Relaxed structures: amorphous Ta56B24Al20

A learned potential made each cell by melting and quenching, and DFT then relaxed it at 0 K.

A cell of the glass, with its volume free (20 Al, 24 B and 56 Ta atoms), relaxed in r2SCAN:
100
Lattice="11.3881 0 0 0 11.3881 0 0 0 11.3881" pbc="T T T"
Ta 5.138 4.441 0.244
B 9.116 5.22 0.157
B 8.601 8.482 0.247
Ta 0.225 0.125 0.304
Ta 1.051 3.056 0.386
B 2.605 4.903 0.391
Ta 9.509 2.8 0.539
Ta 2.987 0.043 0.729
Ta 6.999 6.647 0.659
Ta 6.604 2.279 0.942
B 10.575 4.738 1.033
Al 8.464 0.374 1.134
Ta 1.985 8.947 1.055
Al 3.892 2.405 1.335
Ta 4.71 9.071 1.415
Ta 0.956 6.124 1.726
Ta 9.59 7.018 1.798
Ta 10.076 9.833 1.771
Ta 7.349 9.4 1.997
Ta 8.005 4.776 2.293
Al 4.974 6.179 2.376
B 0.94 10.744 2.432
Al 10.644 1.201 2.512
Ta 5.374 0.329 2.724
Ta 2.833 4.424 2.788
Ta 1.854 1.559 2.952
Al 2.965 7.526 3.133
Al 8.41 2.362 3.167
Ta 5.648 3.639 3.238
Ta 11.108 3.912 3.166
B 7.73 6.945 3.446
Al 3.06 10.282 3.387
Ta 0.509 8.579 3.46
B 10.844 10.669 3.771
B 6.431 5.746 4.024
Ta 5.633 8.365 4.013
Ta 8.713 11.331 4.076
B 6.603 10.52 4.153
Ta 9.112 8.715 4.322
B 1.12 10.948 4.266
Al 3.989 1.937 4.568
Ta 9.906 6.236 4.634
Al 1.304 6.062 4.66
Ta 4.16 6.091 5.034
Ta 10.959 1.537 5.221
Al 1.867 3.152 5.228
Al 8.336 3.972 5.226
Ta 6.522 1.462 5.253
B 11.233 7.912 5.515
B 8.72 1.748 5.669
Ta 2.399 8.771 5.666
Ta 4.674 10.843 5.659
Ta 7.185 6.833 5.871
Ta 11.133 10.194 5.927
Al 11.014 4.316 6.047
Al 7.232 9.817 6.056
Ta 5.767 4.327 6.17
Ta 2.119 0.36 6.332
Al 5.022 8.396 6.689
B 5.036 6.3 7.117
Ta 9.549 8.327 7.131
Al 2.321 4.981 7.169
Ta 4.096 2.352 7.338
Ta 8.828 0.228 7.364
B 0.124 0.446 7.537
Al 9.682 2.746 7.514
Ta 0.191 6.645 7.477
B 3.474 9.858 7.543
Ta 8.753 5.341 7.581
Ta 7.102 2.63 7.687
Ta 0.926 2.77 7.86
B 4.351 4.872 7.899
B 3.908 0.126 8.078
Al 7.219 8.364 8.195
Ta 1.21 9.28 8.237
B 10.491 10.332 8.187
Ta 6.178 11.083 8.269
Ta 3.314 7.3 8.372
B 5.358 3.803 8.945
Ta 6 6.032 9.12
B 10.454 8.778 9.066
Ta 1.988 0.713 9.299
Al 10.593 1.419 9.591
Ta 3.069 3.956 9.67
Ta 10.537 4.336 9.75
B 11.309 10.372 9.767
Al 7.773 1.313 9.937
Ta 4.851 1.738 9.937
Ta 9.011 6.981 9.926
Ta 3.845 9.908 9.927
Ta 1.296 6.095 10.101
Ta 8.959 10.218 10.084
B 2.145 8.307 10.202
Ta 7.565 4.089 10.259
B 1.55 10.053 10.443
Ta 6.311 8.633 10.518
Ta 11.219 8.354 11.08
Ta 3.885 6.911 11.179
B 10.714 6.109 11.334
Al 5.991 11.116 11.382

A cell of the glass, with its volume free (20 Al, 24 B and 56 Ta atoms), relaxed in r2SCAN:
100
Lattice="11.4022 0 0 0 11.4022 0 0 0 11.4022" pbc="T T T"
B 7.156 0.069 0.025
Ta 0.686 3.505 0.217
Ta 4.726 10.679 0.21
B 10.609 5.7 0.404
Al 8.153 5.308 0.46
Ta 6.368 7.588 0.477
Al 11.332 8.001 0.504
B 4.277 8.508 0.547
Ta 8.889 9.735 0.54
Ta 7.973 2.392 0.565
B 9.828 0.489 0.91
Ta 5.299 4.557 1.004
B 6.739 9.964 1.022
B 1.714 10.397 1
B 2.696 4.375 1.129
Ta 3.22 6.681 1.217
Ta 3.719 2.128 1.431
B 3.078 9.345 1.42
Ta 0.694 1.149 1.617
Al 9.771 4.009 1.9
Ta 9.538 7.157 2.109
Ta 6.583 0.569 2.162
B 1.788 3.322 2.22
Ta 0.807 5.564 2.295
Ta 10.877 10.117 2.343
Al 1.451 8.296 2.555
Ta 4.995 9.367 2.675
Al 5.184 6.626 2.833
Al 7.75 9.04 2.927
Ta 7.514 5.546 3.019
Ta 9.267 1.024 3.245
Ta 2.533 10.693 3.209
Al 6.13 3.11 3.257
Ta 3.528 4.476 3.353
B 9.878 5.463 3.646
Al 2.318 1.952 3.795
Ta 0.016 3.413 3.874
Ta 4.657 0.799 4.143
B 7.264 1.465 4.297
Al 0.301 0.457 4.366
Ta 3.024 7.164 4.377
Ta 0.035 7.209 4.619
Ta 8.55 3.627 4.773
Al 6.077 7.936 4.759
Ta 9.72 9.845 4.877
Ta 6.93 10.68 5.012
B 10.328 2.012 5.221
B 10.407 5.126 5.22
Ta 8.684 7.025 5.169
Ta 5.964 5.192 5.317
Al 4.177 9.672 5.253
Al 1.191 9.516 5.53
B 3.749 5.333 5.596
Ta 1.442 5.054 5.678
Al 3.561 3.153 5.758
Ta 6.022 2.27 6.095
Ta 2.717 0.276 6.177
Ta 8.551 1.193 6.336
Al 1.147 2.361 6.374
B 5.006 0.105 6.48
B 10.659 6.097 6.556
B 6.726 7.006 6.614
Ta 4.361 7.252 6.883
Ta 10.906 0.262 7
Ta 10.41 3.632 6.981
B 3.008 9.223 7.043
Ta 10.648 8.357 7.076
Al 6.055 9.326 7.115
Ta 1.648 7.199 7.542
Ta 8.543 9.866 7.477
Ta 8.389 5.686 7.635
Ta 4.567 4.57 7.805
Al 6.6 0.409 8.045
Ta 4.044 1.802 8.175
Ta 7.581 3.007 8.25
B 9.705 2.033 8.331
Al 1.639 4.202 8.401
Ta 1.473 10.228 8.36
B 3.222 8.488 8.588
Al 10.865 5.869 8.685
B 10.533 10.251 8.686
Ta 4.299 10.464 8.771
Ta 6.409 7.327 8.862
Ta 0.423 1.76 9.234
Al 0.038 8.305 9.507
B 9.379 9.559 9.72
Ta 8.968 0.548 9.804
Al 3.971 6.494 9.789
Ta 6.94 9.806 9.921
Ta 9.673 3.729 10.05
Ta 6.444 4.757 9.959
Ta 8.946 7.234 10.175
B 4.836 8.692 10.287
Ta 5.719 1.751 10.427
Ta 3.465 3.736 10.406
Ta 2.583 0.693 10.597
Ta 1.334 5.941 10.699
Ta 2.369 8.843 10.685
Ta 11.369 10.754 10.887
B 10.451 1.739 11.291

A cell of the glass, with its volume free (20 Al, 24 B and 56 Ta atoms), relaxed in r2SCAN:
100
Lattice="11.4081 0 0 0 11.4081 0 0 0 11.4081" pbc="T T T"
Ta 6.759 9.419 0.084
Ta 6.173 2.906 0.286
Al 11.234 7.957 0.278
B 2.873 10.531 0.311
Ta 4.635 5.976 0.51
B 4.454 9.757 0.602
Ta 10.429 1.287 0.701
Ta 2.621 8.189 0.705
Al 7.574 0.471 0.803
Ta 2.01 1.228 0.822
Al 7.287 5.468 0.898
Ta 1.455 5.551 0.91
Ta 9.607 9.966 1.247
B 4.185 2.217 1.53
B 5.586 10.567 1.633
Ta 0.93 10.191 1.839
Al 0.486 3.199 1.918
Ta 8.291 3.102 1.999
Al 10.066 5.503 2.124
Ta 4.999 8.268 2.31
Ta 3.517 10.791 2.547
B 5.83 6.218 2.721
Ta 5.549 3.972 2.754
Ta 5.804 1.143 2.904
Ta 3.307 6.007 2.898
Ta 0.478 7.646 2.874
Al 9.039 7.782 2.949
B 2.682 8.494 3.038
Ta 7.23 9.847 3.033
Ta 9 0.722 3.19
Ta 2.884 2.776 3.427
Ta 0.642 0.96 3.549
B 6.796 7.458 3.483
Al 0.919 5.143 3.59
Ta 10.193 3.412 3.974
Ta 7.821 5.375 4.041
Ta 9.904 10.084 4.446
Al 1.569 9.863 4.47
B 4.279 4.187 4.56
B 4.982 2.553 4.673
Ta 7.573 2.463 4.798
B 2.808 4.89 4.995
Ta 5.004 6.261 5.021
Al 4.22 9.201 5.031
Ta 3.576 0.558 5.07
Ta 10.352 6.314 5.122
Ta 2.108 7.143 5.18
B 1.633 1.877 5.539
Ta 7.925 8.164 5.456
Ta 6.592 11.02 5.48
B 8.634 0.455 5.58
B 1.124 0.174 5.739
Ta 10.508 1.571 5.921
Ta 0.76 4.121 6.019
B 5.553 1.747 6.181
Al 11.117 8.666 6.315
Ta 3.452 3.014 6.534
Ta 9.013 4.178 6.533
Al 6.128 3.967 6.553
B 2.807 5.434 6.699
B 2.28 0.819 6.977
Al 6.651 6.416 7.175
Ta 8.946 10.276 7.233
B 1.206 2.249 7.32
Ta 2.188 9.812 7.337
Ta 7.715 1.646 7.471
Ta 1.056 6.716 7.542
Ta 4.026 7.76 7.477
Ta 4.566 0.094 7.587
B 10.867 5.099 7.676
Al 6.339 9.169 7.696
Ta 9.245 6.947 7.767
Ta 0.11 0.056 7.923
Ta 10.639 2.814 8.648
Ta 1.879 4.191 8.615
Ta 4.371 5.338 8.604
B 9.606 4.921 8.822
Ta 5.231 2.617 8.933
Al 10.881 8.794 8.903
Ta 7.462 4.403 9.025
Ta 2.416 1.424 9.17
Ta 6.784 11.311 9.407
Al 8.303 8.871 9.459
Al 1.916 8.05 9.552
Ta 4.064 9.656 9.693
Ta 0.028 5.857 9.904
Ta 6.284 7.016 9.863
B 3.942 7.297 10.038
Ta 9.591 11.17 9.978
B 0.236 1.095 10.111
Al 8.3 2.08 10.191
B 5.626 4.598 10.341
B 2.727 5.968 10.342
Ta 0.935 10.411 10.492
Al 8.935 6.658 10.554
Al 0.752 3.182 10.814
Ta 3.495 3.568 11.146
Al 9.652 4.073 11.151
Ta 4.733 0.572 11.307
B 4.857 8.158 11.34

A cell of the glass, with its volume free (20 Al, 24 B and 56 Ta atoms), relaxed in r2SCAN:
100
Lattice="11.4154 0 0 0 11.4154 0 0 0 11.4154" pbc="T T T"
Ta 10.057 4.377 0.099
Ta 9.206 9.713 0.066
Ta 3.276 2.633 0.224
B 2.577 4.846 0.767
B 7.011 9.588 0.787
Ta 4.597 10.088 0.828
B 3.51 0.613 1.04
Ta 0.272 8.596 0.992
Ta 0.53 5.958 1.141
Ta 1.305 11.159 1.1
Ta 3.221 7.106 1.164
Ta 4.946 4.622 1.396
Ta 8.792 0.797 1.477
Ta 5.687 1.524 1.52
Ta 6.047 7.632 1.623
Ta 0.984 3.226 1.678
Ta 7.875 3.514 1.699
B 10.125 2.611 1.794
Ta 8.992 6.71 1.814
B 2.501 9.28 1.764
B 8.026 8.878 1.984
B 2.318 1.44 2.114
Ta 9.948 9.913 2.773
Ta 6.693 10.628 2.835
Al 3.787 2.679 3.038
B 4.492 6.399 2.996
B 7.316 1.77 3.174
B 6.125 3.217 3.161
Ta 2.343 4.999 3.173
Ta 6.94 5.569 3.217
Al 4.273 8.937 3.209
B 9.155 2.287 3.262
Ta 10.26 4.367 3.263
Ta 0.017 1.222 3.384
Ta 3.422 0.032 3.473
Al 11.05 7.311 3.474
Al 1.172 9.752 3.54
B 0.751 3.375 4.133
B 8.931 6.011 4.234
Ta 8.212 8.288 4.193
Ta 2.618 7.261 4.47
Ta 8.527 0.488 4.603
Ta 4.808 4.597 4.59
B 10.826 10.841 4.662
Ta 5.547 1.491 4.782
Al 5.602 7.426 4.787
Ta 7.829 3.395 4.904
Ta 0.528 5.422 5.336
Ta 2.481 2.769 5.521
B 9.735 6.813 5.53
B 2.719 5.114 5.559
B 9.569 4.958 5.654
Ta 1.398 11.336 5.726
Ta 11.307 8.696 5.813
Ta 6.477 10.258 5.855
Ta 10.759 2.822 6.029
Ta 3.857 9.046 6.146
Ta 7.435 5.914 6.22
B 8.726 1.889 6.558
Ta 9.792 10.981 6.695
Ta 4.279 6.078 6.824
Al 5.723 3.552 6.922
Al 8.753 8.363 6.874
Al 3.955 0.381 6.974
Al 1.706 7.294 7.231
B 0.242 10.422 7.548
Ta 6.821 1.117 7.581
Ta 10.516 6.034 7.574
Al 6.119 8.066 7.595
Ta 1.832 4.61 7.747
Ta 8.308 3.884 7.938
Ta 1.006 1.379 7.97
Ta 2.214 9.865 8.135
Al 3.465 2.634 8.549
Al 9.596 1.416 8.554
Al 10.889 3.602 8.739
Ta 10.755 8.59 8.739
Al 6.035 5.505 8.771
Al 8.328 6.62 8.828
Al 8.168 10.205 8.773
Ta 3.886 7.412 9.084
Ta 4.913 10.097 9.127
B 5.112 0.928 9.227
Al 1.147 6.553 9.763
Ta 11.236 10.9 9.822
Ta 2.731 0.38 10.004
Ta 3.737 4.909 10.082
Ta 5.733 2.905 10.165
Ta 6.782 8.248 10.402
Al 8.302 2.496 10.509
Al 1.241 3.96 10.458
B 9.193 0.419 10.618
Ta 2.302 9.002 10.667
Ta 6.866 0.016 10.808
Al 9.961 7.022 10.754
B 4.727 0.738 10.987
B 4.57 8.208 11.045
Ta 11.009 1.797 11.125
B 5.143 6.569 11.119
Ta 7.248 5.427 11.176

A cell of the glass, with its volume free (20 Al, 24 B and 56 Ta atoms), relaxed in r2SCAN:
100
Lattice="11.3999 0 0 0 11.3999 0 0 0 11.3999" pbc="T T T"
Ta 4.842 2.323 0.016
Ta 0.275 5.734 0.002
B 4.831 8.721 0.098
Al 9.303 4.623 0.239
B 3.135 9.455 0.522
Ta 0.525 9.315 0.611
Ta 11.311 2.588 0.747
Al 4.821 4.991 0.746
Ta 2.446 0.411 0.999
Al 6.991 8.614 1.19
Al 1.98 7 1.533
Ta 8.536 2.474 1.698
B 11.098 7.266 1.724
B 4.459 1.033 1.857
B 6.371 3.673 1.861
Ta 7.332 5.943 1.93
Ta 4.652 7.371 2.024
Ta 7.974 10.975 2.189
Ta 11.085 0.11 2.314
Ta 3.492 3.078 2.38
Al 1.097 4.436 2.472
Ta 4.904 10.299 2.506
Ta 9.945 5.346 2.576
Al 2.349 9.522 2.738
B 0.459 8.418 2.786
Ta 9.491 8.548 2.833
B 1.208 2.052 2.859
B 10.814 2.363 2.941
Ta 6.094 1.748 3.401
Ta 5.35 4.878 3.668
Ta 3.023 0.777 3.818
Al 2.863 5.957 3.766
B 4.146 8.568 3.814
B 6.629 10.852 3.944
Ta 6.68 8.414 3.984
B 8.669 6.688 4.093
B 9.79 10.65 4.138
Al 8.928 1.389 4.238
Ta 7.895 4.076 4.293
B 4.38 2.816 4.448
Ta 0.063 6.608 4.351
B 8.165 10.259 4.518
B 5.175 0.041 4.619
Al 10.757 3.639 4.678
Ta 0.347 9.607 4.665
Ta 0.24 1.025 4.849
Ta 2.343 3.457 4.989
Ta 4.643 7.135 5.411
Al 2.116 7.961 5.595
Ta 3.956 9.931 5.653
Al 7.088 6.304 5.844
Ta 9.143 8.481 5.782
B 2.155 11.344 5.826
Ta 9.539 5.489 6.145
Ta 4.228 1.407 6.335
Al 7.279 2.189 6.336
Ta 5.157 4.03 6.331
Ta 6.777 10.933 6.261
Ta 9.678 11.157 6.512
Ta 2.841 5.719 6.827
Ta 0.591 4.321 6.924
Ta 1.312 1.538 7.243
B 2.938 3.313 7.301
Ta 0.041 7.173 7.258
Ta 0.891 9.998 7.287
Ta 9.913 2.57 7.396
Ta 6.126 8.598 7.412
B 2.908 11.245 7.508
B 8.23 9.617 7.727
Ta 7.592 4.381 8.028
Al 5.395 6.213 7.969
Al 3.32 8.528 8.057
Ta 8.432 7.191 8.35
Ta 4.98 10.904 8.46
Ta 8.217 0.542 8.644
Al 5.921 2.162 8.666
Ta 10.086 9.398 9.036
Al 10.941 0.538 9.074
Ta 10.152 5.02 9.112
Ta 3.196 1.741 9.239
Al 1.729 5.369 9.19
Ta 4.331 4.306 9.326
Al 0.521 3.057 9.387
B 10.48 7.202 9.377
Ta 1.097 8.029 9.706
B 5.053 8.88 9.705
Ta 2.021 10.692 9.753
Ta 7.301 9.628 9.982
B 8.127 5.654 10.091
Al 9.291 2.392 10.234
Ta 6.247 6.867 10.528
Ta 3.499 7.026 10.517
B 1.382 1.534 10.617
Ta 6.962 3.857 10.861
Al 7.225 0.968 11.152
Ta 4.9 10.937 11.194
Ta 2.384 3.732 11.326
Ta 9.362 7.487 11.346
Ta 9.579 10.974 11.342
B 0.369 0.292 11.375

A cell of the glass, with its volume free (20 Al, 24 B and 56 Ta atoms), relaxed in r2SCAN:
100
Lattice="11.4186 0 0 0 11.4186 0 0 0 11.4186" pbc="T T T"
Al 4.277 4.955 0.134
Ta 5.629 7.273 0.448
Ta 3.422 9.566 0.683
B 3.893 0.427 0.804
Al 9.368 9.517 0.753
Ta 3.021 2.617 0.969
B 3.404 7.192 0.97
Ta 8.357 2.762 1.246
Ta 10.852 3.871 1.175
Ta 1.81 5.459 1.246
Al 8.261 5.608 1.298
B 1.765 7.885 1.266
Al 1.769 0.211 1.378
Ta 10.416 0.77 1.507
Ta 5.903 1.519 1.472
Ta 6.438 9.691 1.783
B 7.883 0.393 1.881
B 4.154 6.098 2.019
Ta 10.496 7.306 1.951
Ta 5.952 4.543 2.2
Ta 0.894 9.453 2.796
B 1.386 7.179 2.856
Ta 3.746 8.2 3.069
Ta 3.842 11.291 3.077
B 8.789 1.102 3.163
Ta 1.518 2.156 3.321
Ta 8.941 10.075 3.312
Al 4.249 2.752 3.403
Ta 6.978 7.378 3.384
B 4.982 6.234 3.527
Ta 0.157 5.33 3.592
Ta 8.627 5.042 3.788
Ta 6.564 0.07 3.938
Ta 10.246 2.777 3.874
Ta 2.97 5.226 3.874
B 5.531 9.393 3.935
Al 11.121 0.055 4.049
Ta 7.25 2.699 3.976
Ta 9.768 7.712 4.605
B 2.84 1.112 5.005
B 0.808 3.718 5.035
Ta 1.687 7.465 5.148
Ta 5.461 4.632 5.157
Ta 1.827 10.44 5.369
Ta 9.057 0.789 5.49
Al 5.116 1.791 5.481
Ta 4.921 7.475 5.6
B 9.706 9.932 5.614
Al 4.621 10.29 5.626
B 1.415 5.241 5.666
Ta 7.364 9.26 5.675
Ta 0.64 1.563 6.01
Ta 2.994 3.233 5.98
Ta 10.414 5.471 6.138
Ta 7.569 6.25 6.096
Al 8.276 3.46 6.489
B 10.851 11.023 6.472
Ta 0.063 8.841 6.833
Ta 6.938 0.954 7.089
Ta 3.167 5.828 7.113
B 5.519 5.858 7.211
Ta 3.504 0.688 7.292
Al 0.862 3.983 7.321
Al 9.235 7.739 7.273
Ta 2.932 8.865 7.614
Ta 5.278 3.387 7.94
Ta 8.859 10.44 7.873
Ta 5.75 10.308 8.137
Ta 9.987 1.64 8.245
B 6.746 5.219 8.248
Ta 0.588 6.409 8.352
Al 1.491 1.935 8.452
Ta 6.862 7.619 8.451
Ta 0.692 10.86 8.534
Ta 8.977 5.423 8.705
B 5.279 1.037 8.795
B 1.01 8.607 9.085
Al 4.804 6.033 9.293
Ta 2.774 4.048 9.489
Ta 11.023 3.802 9.63
Ta 10.135 8.53 9.595
Al 4.602 8.749 9.819
B 2.367 9.436 9.816
Ta 7.392 1.383 9.892
Ta 3.096 0.167 10.009
B 8.743 3.159 9.998
Ta 2.441 7.144 10.33
Al 7.5 9.597 10.274
Al 9.974 11.226 10.267
B 1.15 5.274 10.421
Al 4.938 2.453 10.498
Ta 6.896 4.527 10.486
Ta 0.641 1.52 10.808
Al 8.197 7.158 10.826
B 9.797 2.009 10.86
Al 10.749 6.263 10.92
Al 5.538 11.08 10.9
B 9.211 4.514 10.986
B 1.27 3.703 11.234
Ta 0.639 9.689 11.303
